Relaxed point defects in MgZn2O3 (P61)

Each is one defect in a periodic cell, named by the atoms that it adds and removes. Nearby atoms may have rearranged, and its site needn't be the most stable one. Unless it was free, the lattice is the bulk crystal's, which may come from another functional.

Mg in place of one O atom (Mg19O53Zn36, charge +4), loosely relaxed in r2SCAN:
108
Lattice="8.4288 4.8664 0 0 9.7328 0 0 0 15.5437" pbc="T T T"
Zn 1.926 3.19 0.008
Zn 7.512 6.436 0.019
O 1.077 1.39 0.143
O 4.667 4.891 1.937
O 1.946 6.704 1.866
O 4.523 8.151 1.868
O 7.492 13.031 1.933
O 7.541 9.666 2.029
O 4.638 11.385 1.956
Mg 1.037 1.457 2.117
O 1.763 3.291 2.116
O 7.52 6.587 2.119
Zn 1.078 5.106 2.274
Zn 6.316 8.09 2.386
Mg 6.554 11.376 2.504
Zn 3.725 3.304 2.612
Zn 6.515 4.894 2.62
Mg 3.76 6.5 2.559
Zn 0.736 7.883 2.73
Zn 4.067 9.767 2.725
Mg 0.062 3.28 3.47
O 0.92 1.654 4.324
O 0.91 4.795 4.465
O 3.745 6.5 4.509
O 6.702 8.095 4.455
O 6.534 11.375 4.468
O 3.767 3.227 4.567
O 6.555 4.828 4.579
O 0.959 8.113 4.581
O 3.762 9.732 4.587
Zn 4.67 4.877 5.186
Mg 1.889 6.441 5.187
Mg 7.498 6.382 5.229
Zn 4.742 8.056 5.206
Zn 1.855 9.786 5.202
Mg 4.714 11.381 5.217
Zn 7.466 12.947 5.244
Zn 1.992 3.204 5.312
Zn 7.427 9.857 5.262
O 4.687 4.835 7.14
O 1.859 6.436 7.129
O 4.711 8.085 7.147
O 1.861 3.197 7.226
O 7.521 6.426 7.159
O 1.877 9.712 7.156
O 7.499 9.7 7.162
O 4.689 11.307 7.152
O 7.503 12.934 7.192
Zn 3.791 3.206 7.807
Mg 0.926 4.846 7.799
Mg 6.545 4.826 7.774
Zn 3.735 6.45 7.767
Zn 0.961 8.059 7.815
Zn 6.59 8.059 7.797
Mg 3.759 9.701 7.78
Zn 6.543 11.309 7.831
Zn 0.931 1.563 7.879
O 0.935 4.819 9.743
O 6.568 4.805 9.72
O 3.766 6.453 9.737
O 3.764 3.208 9.768
O 0.947 8.073 9.829
O 6.579 8.08 9.765
O 3.772 9.675 9.759
O 6.575 11.295 9.781
O 0.971 1.575 9.898
Mg 1.912 3.259 10.333
Zn 1.903 6.405 10.348
Zn 7.441 6.425 10.321
Mg 4.711 8.051 10.337
Mg 7.469 12.927 10.344
Zn 4.707 4.836 10.36
Zn 1.938 9.655 10.352
Zn 7.516 9.695 10.42
Zn 4.707 11.32 10.356
O 1.917 3.203 12.327
O 4.709 4.794 12.347
O 1.903 6.387 12.34
O 7.482 6.429 12.349
O 4.749 8.025 12.304
O 4.722 11.339 12.344
O 7.478 12.912 12.305
Zn 0.927 1.606 12.436
O 7.516 9.662 12.426
O 1.891 9.679 12.589
Mg 0.898 7.962 12.805
Zn 3.914 9.671 12.826
Mg 3.772 3.197 12.937
Zn 6.571 4.787 12.939
Zn 3.784 6.42 12.887
Zn 0.967 4.795 12.983
Mg 6.583 8.036 12.969
Zn 6.582 11.307 12.981
Mg 1.908 9.697 14.717
O 0.934 8.049 14.784
O 3.751 3.216 14.918
O 6.588 4.856 14.942
O 3.8 6.427 14.892
O 3.818 9.708 14.852
O 0.977 4.805 15.024
O 6.616 8.052 14.964
O 6.596 11.308 15.015
Zn 1.929 6.51 15.363
Zn 4.689 8.074 15.385
Mg 4.715 4.819 15.502
Mg 7.522 9.677 15.526
Zn 4.69 11.329 15.475
Zn 7.547 12.969 15.457

Mg in place of one O atom (Mg19O53Zn36, charge +3, atomic moments summing to 0.5 μB), loosely relaxed in r2SCAN:
108
Lattice="8.4288 4.8664 0 0 9.7328 0 0 0 15.5437" pbc="T T T"
O 1.037 1.463 0.015
Zn 1.924 3.228 0.01
Zn 7.49 6.459 0.021
Mg 7.524 9.685 0.009
O 4.691 4.874 1.948
O 1.953 6.68 1.877
O 4.523 8.151 1.882
Mg 1.089 1.361 2.028
O 7.553 9.662 2.042
O 4.65 11.34 1.998
O 7.548 13.014 1.984
O 1.76 3.264 2.106
O 7.544 6.601 2.118
Zn 1.073 5.123 2.368
Zn 6.297 8.135 2.43
Zn 3.729 3.273 2.602
Zn 6.555 4.883 2.626
Mg 3.773 6.487 2.558
Zn 0.952 8.171 2.634
Zn 3.716 9.749 2.636
Mg 6.575 11.365 2.553
Mg 0.088 3.2 3.436
O 0.903 1.674 4.425
O 0.914 4.767 4.46
O 3.746 6.485 4.512
O 6.706 8.081 4.461
O 6.552 11.363 4.511
O 3.769 3.223 4.567
O 6.561 4.832 4.593
O 0.964 8.094 4.572
O 3.763 9.717 4.582
Zn 4.676 4.866 5.177
Mg 1.88 6.437 5.162
Zn 4.723 8.071 5.176
Zn 1.855 9.768 5.176
Mg 4.71 11.353 5.175
Zn 7.506 12.946 5.213
Zn 1.991 3.175 5.312
Mg 7.493 6.386 5.255
Zn 7.443 9.821 5.251
O 4.688 4.831 7.142
O 1.86 6.428 7.118
O 4.704 8.08 7.137
O 4.681 11.302 7.128
O 1.863 3.199 7.238
O 7.508 6.43 7.188
O 1.873 9.714 7.156
O 7.502 9.695 7.163
O 7.507 12.939 7.183
Zn 3.792 3.197 7.786
Mg 0.927 4.844 7.794
Mg 6.544 4.819 7.772
Zn 3.735 6.445 7.755
Zn 0.964 8.059 7.787
Zn 6.574 8.067 7.794
Mg 3.753 9.698 7.76
Zn 6.537 11.317 7.783
Zn 0.929 1.561 7.872
O 0.937 4.821 9.742
O 6.568 4.801 9.722
O 3.768 6.451 9.733
O 3.767 9.677 9.747
O 6.574 11.297 9.748
O 3.765 3.205 9.757
O 0.95 8.075 9.813
O 6.574 8.08 9.767
O 0.968 1.573 9.898
Mg 1.911 3.253 10.329
Zn 1.905 6.411 10.343
Zn 7.443 6.425 10.322
Mg 4.704 8.053 10.334
Zn 4.711 11.318 10.348
Mg 7.473 12.921 10.336
Zn 4.707 4.832 10.359
Zn 1.934 9.657 10.363
Zn 7.512 9.702 10.407
O 1.919 3.205 12.322
O 4.709 4.792 12.346
O 1.905 6.395 12.33
O 7.472 6.436 12.349
O 4.739 8.029 12.299
O 4.722 11.337 12.335
O 7.48 12.912 12.297
O 7.509 9.673 12.407
Zn 0.918 1.615 12.501
O 1.887 9.681 12.591
Mg 0.897 7.963 12.823
Zn 3.909 9.674 12.85
Mg 3.774 3.192 12.948
Zn 6.575 4.786 12.948
Zn 3.783 6.421 12.9
Zn 0.962 4.801 12.972
Mg 6.574 8.051 12.968
Zn 6.578 11.314 13.002
O 0.931 8.047 14.793
Mg 1.908 9.695 14.762
O 3.76 3.215 14.926
O 6.595 4.849 14.947
O 3.801 6.426 14.895
O 3.82 9.716 14.858
O 0.966 4.824 14.99
O 6.601 8.075 14.952
O 6.595 11.317 15.018
Zn 1.926 6.507 15.401
Zn 4.683 8.078 15.421
Mg 4.722 4.817 15.517
Zn 4.693 11.328 15.536
Zn 7.555 12.967 15.526

Zn in place of one O atom (Mg18O53Zn37, charge +2), relaxed in r2SCAN:
108
Lattice="8.4288 4.8664 0 0 9.7328 0 0 0 15.5437" pbc="T T T"
Mg 7.506 9.708 0.011
Zn 1.839 3.972 1.25
O 4.655 4.879 1.94
O 1.865 9.76 1.945
O 1.852 6.45 1.994
O 7.515 6.532 1.982
O 4.668 8.12 1.985
O 7.456 9.795 1.987
O 4.628 11.397 1.978
O 7.48 12.996 1.987
Mg 0.915 1.566 2.635
Zn 3.739 3.275 2.649
Zn 6.537 4.896 2.594
Mg 3.751 6.502 2.608
Zn 6.533 8.138 2.623
Zn 0.923 8.161 2.596
Zn 3.735 9.739 2.621
Mg 6.483 11.415 2.581
Zn 0.651 5.223 2.952
O 6.525 11.371 4.544
O 0.927 1.667 4.564
O 3.719 3.264 4.588
O 6.55 4.906 4.575
O 3.716 6.501 4.563
O 0.944 8.117 4.566
O 6.561 8.137 4.59
O 3.738 9.77 4.599
O 0.911 4.93 4.781
Zn 4.668 4.899 5.219
Mg 7.49 6.521 5.208
Zn 4.672 8.117 5.188
Zn 1.852 9.763 5.216
Mg 4.673 11.389 5.215
Zn 7.482 12.987 5.179
Zn 1.868 3.248 5.29
Mg 1.902 6.56 5.297
Zn 7.393 9.769 5.313
O 4.674 4.853 7.192
O 1.862 6.483 7.233
O 7.484 6.476 7.165
O 4.674 8.112 7.166
O 1.865 9.73 7.188
O 4.668 11.357 7.172
O 7.488 12.977 7.157
O 1.862 3.247 7.257
O 7.482 9.731 7.257
Zn 0.914 1.605 7.822
Zn 3.75 3.235 7.847
Mg 0.925 4.874 7.838
Mg 6.551 4.859 7.753
Zn 3.745 6.487 7.797
Zn 0.924 8.111 7.815
Zn 6.543 8.087 7.808
Mg 3.742 9.732 7.759
Zn 6.536 11.372 7.805
O 6.568 4.818 9.71
O 3.759 9.696 9.716
O 0.94 1.602 9.82
O 0.955 4.815 9.822
O 3.756 6.49 9.775
O 0.92 8.079 9.798
O 6.54 8.103 9.791
O 6.578 11.339 9.783
O 3.744 3.223 9.862
Zn 4.716 4.886 10.338
Zn 1.889 6.464 10.35
Zn 7.456 6.451 10.304
Zn 1.904 9.691 10.322
Zn 4.705 11.286 10.34
Mg 1.872 3.203 10.408
Mg 4.674 8.101 10.37
Zn 7.494 9.714 10.375
Mg 7.482 12.96 10.37
O 4.728 4.887 12.328
O 7.445 6.478 12.3
O 4.711 8.092 12.332
O 1.92 9.634 12.322
O 4.75 11.287 12.329
O 7.525 12.951 12.338
O 1.906 6.455 12.372
O 7.518 9.69 12.404
O 1.922 3.171 12.464
Zn 0.845 1.411 12.77
Mg 3.913 3.218 12.777
Zn 0.946 4.882 12.84
Zn 6.588 4.831 12.946
Mg 0.95 8.057 12.933
Zn 3.786 9.698 12.946
Zn 3.789 6.49 12.951
Mg 6.55 8.08 12.951
Zn 6.596 11.345 12.981
Zn 1.952 2.994 14.555
O 0.879 1.473 14.828
O 3.829 3.244 14.789
O 6.566 4.853 14.928
O 0.948 8.079 14.903
O 6.579 8.122 14.92
O 3.74 9.736 14.932
O 3.774 6.473 14.953
O 6.593 11.328 14.975
O 1.036 4.73 15.098
Mg 4.716 4.847 15.507
Zn 1.914 6.535 15.515
Zn 7.462 6.487 15.536
Zn 4.708 8.128 15.539
Mg 1.884 9.68 15.526
Zn 4.694 11.343 15.53
Zn 7.511 12.983 15.54

Zn in place of one O atom (Mg18O53Zn37, charge +4), loosely relaxed in r2SCAN:
108
Lattice="8.4288 4.8664 0 0 9.7328 0 0 0 15.5437" pbc="T T T"
Zn 1.823 6.503 0.004
Zn 7.517 13.035 0.014
Zn 5.894 6.566 0.892
O 4.74 4.965 1.887
O 4.88 7.937 1.888
O 1.967 9.706 1.941
O 7.528 9.728 1.933
O 1.926 3.262 1.963
O 1.878 6.5 1.99
O 4.752 11.351 1.994
O 7.532 13.024 2.003
Zn 3.79 3.259 2.59
Zn 0.973 4.867 2.636
Zn 0.98 8.127 2.645
Zn 3.822 9.715 2.58
Mg 6.647 11.371 2.572
Mg 1.369 1.609 2.735
Mg 3.695 6.481 2.653
Zn 6.367 4.513 2.847
Zn 6.458 8.52 2.882
O 3.777 3.254 4.541
O 3.797 9.704 4.53
O 6.589 11.356 4.529
O 0.943 1.618 4.579
O 0.949 4.869 4.595
O 3.745 6.485 4.579
O 0.947 8.116 4.597
O 6.565 4.89 4.662
O 6.581 8.089 4.672
Mg 1.88 6.497 5.219
Zn 1.906 9.712 5.247
Mg 4.721 11.355 5.173
Zn 1.899 3.263 5.259
Zn 4.643 4.883 5.312
Mg 7.54 6.487 5.3
Zn 4.663 8.071 5.307
Zn 7.527 9.779 5.298
Zn 7.528 12.941 5.301
O 4.682 11.329 7.124
O 1.882 3.243 7.215
O 4.698 4.853 7.248
O 1.869 6.47 7.16
O 7.487 6.468 7.247
O 4.687 8.103 7.248
O 1.9 9.731 7.192
O 7.5 9.71 7.229
O 7.483 12.985 7.248
Zn 0.944 1.607 7.818
Zn 3.775 3.2 7.815
Mg 0.943 4.875 7.806
Zn 3.717 6.47 7.827
Zn 0.964 8.095 7.8
Mg 3.761 9.742 7.809
Zn 6.533 11.33 7.801
Mg 6.553 4.866 7.876
Zn 6.566 8.1 7.876
O 0.956 1.62 9.814
O 3.76 3.23 9.798
O 0.937 4.86 9.756
O 3.748 6.487 9.805
O 0.939 8.092 9.774
O 3.762 9.718 9.763
O 6.563 11.342 9.771
O 6.57 4.853 9.881
O 6.55 8.108 9.896
Mg 1.881 3.264 10.311
Zn 7.53 6.495 10.332
Zn 1.893 9.7 10.32
Mg 7.516 12.924 10.342
Zn 4.648 4.866 10.357
Zn 1.869 6.466 10.367
Mg 4.651 8.106 10.38
Zn 7.522 9.762 10.394
Zn 4.702 11.327 10.353
O 1.909 3.287 12.271
O 1.878 9.666 12.324
O 4.718 11.356 12.342
O 7.519 12.959 12.336
O 4.663 4.859 12.435
O 1.863 6.489 12.363
O 4.661 8.103 12.374
O 7.503 9.752 12.413
O 7.532 6.5 12.518
Zn 6.543 4.822 12.558
Zn 1.147 1.628 12.775
Mg 6.519 8.168 12.825
Mg 3.742 3.201 12.882
Zn 0.963 4.861 12.94
Zn 3.704 6.493 12.924
Mg 0.936 8.085 12.946
Zn 3.742 9.77 12.86
Zn 6.562 11.37 12.986
Zn 7.679 6.442 14.58
O 3.72 3.17 14.848
O 1.08 1.621 14.863
O 0.936 4.865 14.941
O 6.529 8.039 14.946
O 0.931 8.148 14.92
O 3.711 9.839 14.884
O 3.773 6.479 14.99
O 6.596 11.393 14.998
Zn 4.542 8.231 15.218
O 6.522 5.075 15.291
Mg 4.566 4.744 15.375
Zn 1.886 3.271 15.516
Mg 1.884 9.728 15.52
Mg 7.501 9.715 15.499
Zn 4.711 11.383 15.534

Zn in place of one O atom (Mg18O53Zn37, charge -2), loosely relaxed in r2SCAN:
108
Lattice="8.4288 4.8664 0 0 9.7328 0 0 0 15.5437" pbc="T T T"
Zn 1.888 3.256 0.002
Mg 4.752 4.861 0.03
Zn 1.901 6.513 0.011
Zn 4.781 8.115 0.023
Zn 7.515 13.011 0.019
Zn 7.027 6.361 1.692
O 1.844 9.75 1.934
O 1.837 3.212 2.001
O 4.793 4.861 2.02
O 1.94 6.452 2.011
O 4.543 8.187 2.006
O 7.472 9.777 1.956
O 4.664 11.384 1.999
O 7.519 12.791 1.984
Zn 3.731 3.286 2.578
Zn 0.903 4.873 2.581
Mg 3.82 6.482 2.612
Zn 0.959 8.105 2.569
Zn 3.666 9.791 2.628
Mg 6.513 11.307 2.612
Mg 0.954 1.566 2.66
Zn 6.41 8.306 2.724
Zn 6.714 4.565 2.972
O 0.879 1.647 4.61
O 3.694 3.25 4.568
O 0.906 4.889 4.591
O 3.717 6.492 4.583
O 0.916 8.095 4.584
O 3.689 9.784 4.635
O 6.497 11.352 4.576
O 6.486 8.169 4.699
O 6.477 4.755 4.919
Mg 7.412 6.486 5.136
Zn 1.829 3.25 5.196
Mg 1.86 6.495 5.155
Zn 4.597 8.134 5.236
Zn 1.795 9.746 5.196
Zn 7.469 9.769 5.238
Mg 4.645 11.394 5.185
Zn 4.565 4.867 5.276
Zn 7.519 12.871 5.311
O 1.831 6.478 7.113
O 7.447 6.483 7.131
O 4.64 11.36 7.139
O 1.833 3.256 7.192
O 4.622 4.857 7.249
O 4.622 8.129 7.234
O 1.837 9.737 7.185
O 7.477 9.74 7.221
O 7.479 12.947 7.285
Mg 6.519 4.868 7.72
Zn 0.871 1.624 7.76
Zn 3.708 3.218 7.816
Mg 0.919 4.887 7.759
Zn 3.675 6.488 7.778
Zn 0.95 8.096 7.805
Zn 6.533 8.095 7.767
Mg 3.701 9.77 7.753
Zn 6.484 11.334 7.81
O 0.958 4.866 9.705
O 6.552 4.855 9.7
O 3.737 9.745 9.703
O 0.933 1.633 9.757
O 3.725 3.229 9.786
O 3.721 6.484 9.751
O 0.933 8.091 9.78
O 6.533 8.108 9.777
O 6.516 11.366 9.774
Mg 1.857 3.259 10.337
Zn 4.679 4.87 10.341
Zn 7.481 6.462 10.334
Mg 4.633 8.115 10.28
Zn 1.879 9.726 10.344
Zn 7.513 9.762 10.294
Mg 7.479 12.973 10.31
Zn 1.871 6.466 10.413
Zn 4.654 11.339 10.411
O 4.655 8.102 12.221
O 1.918 3.277 12.282
O 4.666 4.848 12.318
O 7.498 6.495 12.333
O 1.896 9.685 12.314
O 7.539 9.771 12.259
O 7.535 12.952 12.26
O 1.893 6.49 12.377
O 4.681 11.361 12.377
Mg 6.529 8.17 12.723
Zn 1.007 1.627 12.816
Zn 6.556 4.807 12.859
Mg 0.938 8.096 12.945
Mg 3.748 3.246 12.98
Zn 0.956 4.859 12.968
Zn 3.784 6.498 12.972
Zn 3.774 9.702 12.967
Zn 6.584 11.36 12.956
O 6.511 8.295 14.629
O 1.06 1.638 14.778
O 6.554 4.823 14.809
O 3.773 3.282 14.945
O 0.936 4.881 14.948
O 0.961 8.122 14.902
O 3.748 9.719 14.933
O 6.574 11.37 14.932
O 3.797 6.47 14.958
Zn 7.529 6.618 15.023
Mg 1.875 9.741 15.519
Mg 7.483 9.723 15.525
Zn 4.686 11.348 15.534

Zn in place of one O atom (Mg18O53Zn37, charge +3, atomic moments summing to 0.6 μB), loosely relaxed in r2SCAN:
108
Lattice="8.4288 4.8664 0 0 9.7328 0 0 0 15.5437" pbc="T T T"
Zn 7.499 13.032 0.005
Zn 6.279 6.519 1.094
O 4.743 4.948 1.906
O 4.82 7.991 1.895
O 1.93 9.718 1.943
O 1.906 3.26 1.967
O 1.882 6.499 1.988
O 7.519 9.745 1.952
O 4.727 11.35 1.993
O 7.517 13.009 1.999
Zn 3.779 3.254 2.588
Zn 0.965 4.873 2.633
Mg 3.719 6.489 2.63
Zn 0.968 8.122 2.638
Zn 3.796 9.712 2.584
Mg 6.609 11.369 2.585
Mg 1.199 1.614 2.662
Zn 6.448 4.61 2.831
Zn 6.531 8.385 2.823
O 3.76 3.257 4.548
O 3.772 9.714 4.548
O 6.568 11.366 4.543
O 0.919 1.624 4.555
O 0.945 4.872 4.599
O 3.743 6.497 4.57
O 0.936 8.12 4.598
O 6.561 4.882 4.686
O 6.566 8.107 4.673
Zn 1.884 3.247 5.238
Mg 1.878 6.503 5.205
Zn 1.883 9.733 5.228
Mg 4.7 11.36 5.17
Zn 4.636 4.885 5.28
Mg 7.522 6.497 5.289
Zn 4.657 8.09 5.297
Zn 7.511 9.785 5.268
Zn 7.515 12.939 5.295
O 4.679 11.336 7.125
O 1.87 3.24 7.204
O 4.692 4.859 7.227
O 1.866 6.477 7.153
O 7.488 6.474 7.237
O 4.685 8.104 7.247
O 1.887 9.736 7.187
O 7.492 9.719 7.214
O 7.478 12.982 7.248
Zn 0.936 1.609 7.825
Zn 3.764 3.212 7.795
Mg 0.936 4.877 7.785
Zn 3.715 6.47 7.818
Zn 0.955 8.099 7.796
Mg 3.753 9.745 7.789
Zn 6.528 11.334 7.808
Mg 6.549 4.871 7.856
Zn 6.568 8.104 7.863
O 0.935 4.857 9.738
O 3.765 9.718 9.744
O 0.955 1.619 9.823
O 3.759 3.23 9.779
O 6.565 4.86 9.845
O 3.741 6.485 9.792
O 0.927 8.099 9.774
O 6.561 11.35 9.78
O 6.56 8.1 9.873
Mg 1.885 3.268 10.315
Zn 1.903 9.697 10.328
Zn 4.656 4.865 10.358
Zn 1.861 6.468 10.356
Zn 7.52 6.48 10.362
Mg 4.66 8.102 10.359
Zn 7.517 9.759 10.383
Zn 4.694 11.328 10.36
Mg 7.5 12.947 10.357
O 1.92 3.29 12.276
O 1.849 6.485 12.344
O 4.679 8.087 12.336
O 1.909 9.655 12.328
O 4.702 11.356 12.349
O 7.506 12.972 12.347
O 4.663 4.867 12.397
O 7.493 9.744 12.395
O 7.545 6.495 12.52
Zn 6.528 4.82 12.726
Zn 1.163 1.617 12.762
Mg 3.753 3.22 12.915
Zn 0.954 4.86 12.94
Zn 3.698 6.501 12.925
Mg 0.933 8.086 12.943
Mg 6.517 8.159 12.863
Zn 3.781 9.731 12.903
Zn 6.557 11.366 12.986
Zn 7.724 6.462 14.604
O 1.134 1.612 14.844
O 3.754 3.215 14.88
O 0.923 4.858 14.935
O 3.704 6.48 14.94
O 0.918 8.155 14.913
O 3.769 9.767 14.908
O 6.56 8.032 14.953
O 6.591 11.38 14.987
O 6.523 5.042 15.151
Mg 4.582 4.821 15.441
Zn 4.593 8.139 15.388
Zn 1.904 3.282 15.522
Zn 1.804 6.509 15.54
Mg 1.923 9.707 15.518
Mg 7.496 9.714 15.522
Zn 4.702 11.375 15.536
